Relaxed surfaces of Cs3Mo2O8 (C2/c)

Miller indices refer to the conventional cell with roughly a = 15.9 Å, b = 6.7 Å, c = 11.2 Å, beta = 106.0°. A slab's termination, or an adsorbate's site, needn't be the most stable one. Unless it was free, the lattice is the bulk crystal's, which may come from another functional.

A (100) slab with CH3 added as an adsorbate (CCs6H3Mo4O16, net moment 1 μB), relaxed in r2SCAN+U with the first 10 atoms held:
30
Lattice="6.5326 0 0 0 11.2614 0 0 0 22.4373" pbc="T T F"
Cs 4.728 1.401 7.026
Cs 2.118 6.414 6.974
O 6.254 10.121 7.416
O 5.239 6.458 7.607
O 0.115 3.965 7.683
O 1.891 0.683 7.849
O 2.282 9.139 8.171
O 3.903 4.102 8.283
Mo 1.138 10.451 8.375
Mo 5.43 4.947 8.463
O 5.871 0.651 9.636
Cs 1.787 2.913 9.926
Cs 4.688 8.35 9.862
O 1.948 6.57 9.989
O 5.854 5.211 10.192
O 0.851 10.427 10.249
Mo 5.49 0.674 11.438
O 4.03 1.628 11.62
Mo 1.559 6.476 11.675
O 5.122 10.378 12.159
O 0.217 1.489 12.344
O 1.836 4.867 12.287
O 6.397 7.155 12.294
O 2.682 7.519 12.497
Cs 4.934 4.289 12.707
Cs 2.224 10.55 12.891
H 5.655 8.665 13.465
C 6.174 7.71 13.577
H 0.582 7.857 14.121
H 5.541 7.042 14.173
